Relaxed surfaces of PrTeHg3 (Cmcm)

Miller indices refer to the conventional cell with roughly a = 4.5 Å, b = 54.6 Å, c = 4.5 Å. A slab's termination, or an adsorbate's site, needn't be the most stable one. Unless it was free, the lattice is the bulk crystal's, which may come from another functional.

A (010) slab (12 Hg, 4 Pr and 4 Te atoms), relaxed in r2SCAN with the first 10 atoms held:
20
Lattice="4.4528 0 0 0 4.4536 0 0 0 41.5002" pbc="T T F"
Hg 2.226 3.34 6.037
Hg 0 1.113 6.682
Hg 2.226 1.113 9.107
Hg 0 3.34 9.074
Hg 0 1.113 11.572
Hg 2.226 3.34 11.582
Pr 0 3.34 14.039
Te 2.226 1.113 14.862
Te 0 3.34 17.607
Pr 2.226 1.113 18.142
Pr 0 3.34 20.853
Te 2.226 1.113 21.391
Te 0 3.34 24.136
Pr 2.226 1.113 24.905
Hg 0 1.113 27.408
Hg 2.226 3.34 27.377
Hg 2.226 1.113 29.898
Hg 0 3.34 29.857
Hg 2.226 3.34 32.294
Hg 0 1.113 32.958

A (010) slab with O added as an adsorbate (24 Hg, 1 O, 8 Pr and 8 Te atoms), relaxed in r2SCAN with the first 20 atoms held:
41
Lattice="4.4528 4.4536 0 -4.4528 4.4536 0 0 0 41.5002" pbc="T T F"
Hg -2.226 3.34 6.037
Hg 2.226 3.34 6.037
Hg 0 1.113 6.682
Hg 0 5.567 6.682
Hg 0 3.34 9.074
Hg -2.226 5.567 9.107
Hg 2.226 5.567 9.107
Hg 0 7.794 9.074
Hg 0 1.113 11.572
Hg -2.226 3.34 11.582
Hg 2.226 3.34 11.582
Hg 0 5.567 11.572
Pr 0 3.34 14.039
Pr 0 7.794 14.039
Te -2.226 5.567 14.862
Te 2.226 5.567 14.862
Te 0 3.34 17.607
Te 0 7.794 17.607
Pr -2.226 5.567 18.142
Pr 2.226 5.567 18.142
Pr 0 3.34 20.846
Pr 0 7.794 20.856
Te -2.226 5.567 21.397
Te 2.226 5.567 21.397
Te 0 3.34 24.118
Te 0 7.794 24.155
Pr -2.226 5.567 24.908
Pr 2.226 5.567 24.908
Hg 0 1.148 27.385
Hg -2.187 3.34 27.387
Hg 2.187 3.34 27.387
Hg 0 5.532 27.385
Hg 0 7.794 29.623
Hg 0 3.34 29.869
Hg -2.226 5.567 30.03
Hg 2.226 5.567 30.03
O 0 3.34 32.359
Hg 0 0.956 32.6
Hg -2.399 3.34 32.588
Hg 2.399 3.34 32.588
Hg 0 5.724 32.6

A (010) slab with O added as an adsorbate (24 Hg, 1 O, 8 Pr and 8 Te atoms), relaxed in r2SCAN with the first 20 atoms held:
41
Lattice="4.4528 4.4536 0 -4.4528 4.4536 0 0 0 41.5002" pbc="T T F"
Hg -2.226 3.34 6.037
Hg 2.226 3.34 6.037
Hg 0 1.113 6.682
Hg 0 5.567 6.682
Hg 0 3.34 9.074
Hg -2.226 5.567 9.107
Hg 2.226 5.567 9.107
Hg 0 7.794 9.074
Hg 0 1.113 11.572
Hg -2.226 3.34 11.582
Hg 2.226 3.34 11.582
Hg 0 5.567 11.572
Pr 0 3.34 14.039
Pr 0 7.794 14.039
Te -2.226 5.567 14.862
Te 2.226 5.567 14.862
Te 0 3.34 17.607
Te 0 7.794 17.607
Pr -2.226 5.567 18.142
Pr 2.226 5.567 18.142
Pr -0.005 3.342 20.857
Pr 0.007 7.788 20.853
Te -2.228 5.569 21.405
Te 2.231 5.561 21.389
Te -0.014 3.347 24.148
Te 0.01 7.786 24.131
Pr 2.233 5.549 24.915
Pr -2.241 5.588 24.993
Hg 0.013 1.07 27.405
Hg -2.187 3.303 27.354
Hg 2.265 3.328 27.415
Hg 0.051 5.556 27.388
Hg -1.135 4.554 30.023
Hg 3.18 4.592 30.027
Hg 1.111 2.233 30.126
Hg 1.065 6.877 30.111
O 2.824 4.68 32.569
Hg -0.601 2.164 32.798
Hg 0.547 4.657 32.76
Hg -0.555 7.194 32.787
Hg -2.669 4.713 33.344

A (010) slab (24 Hg, 8 Pr and 8 Te atoms), relaxed in r2SCAN with the first 20 atoms held:
40
Lattice="4.4528 4.4536 0 -4.4528 4.4536 0 0 0 41.5002" pbc="T T F"
Hg -2.226 3.34 6.037
Hg 2.226 3.34 6.037
Hg 0 1.113 6.682
Hg 0 5.567 6.682
Hg 0 3.34 9.074
Hg -2.226 5.567 9.107
Hg 2.226 5.567 9.107
Hg 0 7.794 9.074
Hg 0 1.113 11.572
Hg -2.226 3.34 11.582
Hg 2.226 3.34 11.582
Hg 0 5.567 11.572
Pr 0 3.34 14.039
Pr 0 7.794 14.039
Te -2.226 5.567 14.862
Te 2.226 5.567 14.862
Te 0 3.34 17.607
Te 0 7.794 17.607
Pr -2.226 5.567 18.142
Pr 2.226 5.567 18.142
Pr 0 3.34 20.852
Pr 0 7.794 20.851
Te -2.226 5.567 21.396
Te 2.226 5.567 21.396
Te 0 3.34 24.142
Te 0 7.794 24.14
Pr -2.226 5.567 24.889
Pr 2.226 5.567 24.889
Hg 0 1.111 27.391
Hg -2.226 3.34 27.353
Hg 2.226 3.34 27.353
Hg 0 5.57 27.391
Hg 0 3.34 29.924
Hg -2.226 5.567 29.861
Hg 2.226 5.567 29.861
Hg 0 7.794 29.927
Hg -2.234 3.34 32.339
Hg 2.234 3.34 32.339
Hg 0 1.124 33.085
Hg 0 5.557 33.085

A (010) slab with O2H added as an adsorbate (1 H, 24 Hg, 2 O, 8 Pr and 8 Te atoms), relaxed in r2SCAN with the first 20 atoms held:
43
Lattice="4.4528 4.4536 0 -4.4528 4.4536 0 0 0 41.5002" pbc="T T F"
Hg -2.226 3.34 6.037
Hg 2.226 3.34 6.037
Hg 0 1.113 6.682
Hg 0 5.567 6.682
Hg 0 3.34 9.074
Hg -2.226 5.567 9.107
Hg 2.226 5.567 9.107
Hg 0 7.794 9.074
Hg 0 1.113 11.572
Hg -2.226 3.34 11.582
Hg 2.226 3.34 11.582
Hg 0 5.567 11.572
Pr 0 3.34 14.039
Pr 0 7.794 14.039
Te -2.226 5.567 14.862
Te 2.226 5.567 14.862
Te 0 3.34 17.607
Te 0 7.794 17.607
Pr -2.226 5.567 18.142
Pr 2.226 5.567 18.142
Pr -0.003 3.34 20.856
Pr 0.003 7.794 20.857
Te -2.227 5.569 21.403
Te 2.226 5.565 21.393
Te -0.009 3.334 24.135
Te 0.007 7.79 24.129
Pr 2.221 5.543 24.94
Pr -2.227 5.574 24.983
Hg -0.1 1.026 27.41
Hg 2.119 3.324 27.428
Hg -2.237 3.355 27.37
Hg -0.019 5.597 27.457
Hg 0.188 3.314 29.777
Hg 1.917 6 29.97
Hg -3.625 4.57 30.116
Hg -1.254 6.653 30.143
Hg -1.497 3.447 32.173
Hg 2.945 4.361 32.488
Hg 1.053 1.781 33.002
Hg -0.015 5.788 32.955
O 1.579 7.224 33.962
O -3.41 3.821 34.808
H -2.913 3.666 35.622

A (010) slab (24 Hg, 8 Pr and 8 Te atoms), relaxed in r2SCAN with the first 20 atoms held:
40
Lattice="4.4528 4.4536 0 -4.4528 4.4536 0 0 0 41.5002" pbc="T T F"
Hg -2.226 3.34 6.037
Hg 2.226 3.34 6.037
Hg 0 1.113 6.682
Hg 0 5.567 6.682
Hg 0 3.34 9.074
Hg -2.226 5.567 9.107
Hg 2.226 5.567 9.107
Hg 0 7.794 9.074
Hg 0 1.113 11.572
Hg -2.226 3.34 11.582
Hg 2.226 3.34 11.582
Hg 0 5.567 11.572
Pr 0 3.34 14.039
Pr 0 7.794 14.039
Te -2.226 5.567 14.862
Te 2.226 5.567 14.862
Te 0 3.34 17.607
Te 0 7.794 17.607
Pr -2.226 5.567 18.142
Pr 2.226 5.567 18.142
Pr 0.001 3.342 20.854
Pr 0.001 7.795 20.854
Te -2.225 5.568 21.397
Te 2.228 5.568 21.396
Te 0.001 3.346 24.137
Te 0.001 7.799 24.137
Pr -2.226 5.574 24.939
Pr 2.227 5.574 24.938
Hg 0.011 1.107 27.38
Hg -2.21 3.338 27.379
Hg 2.245 3.339 27.38
Hg 0.011 5.559 27.38
Hg -1.095 2.236 30.059
Hg -3.307 4.477 30.057
Hg 1.14 4.471 30.058
Hg -1.09 6.695 30.061
Hg -1.025 4.393 32.486
Hg 3.437 4.411 32.485
Hg 1.205 2.191 33.198
Hg 1.185 6.635 33.198
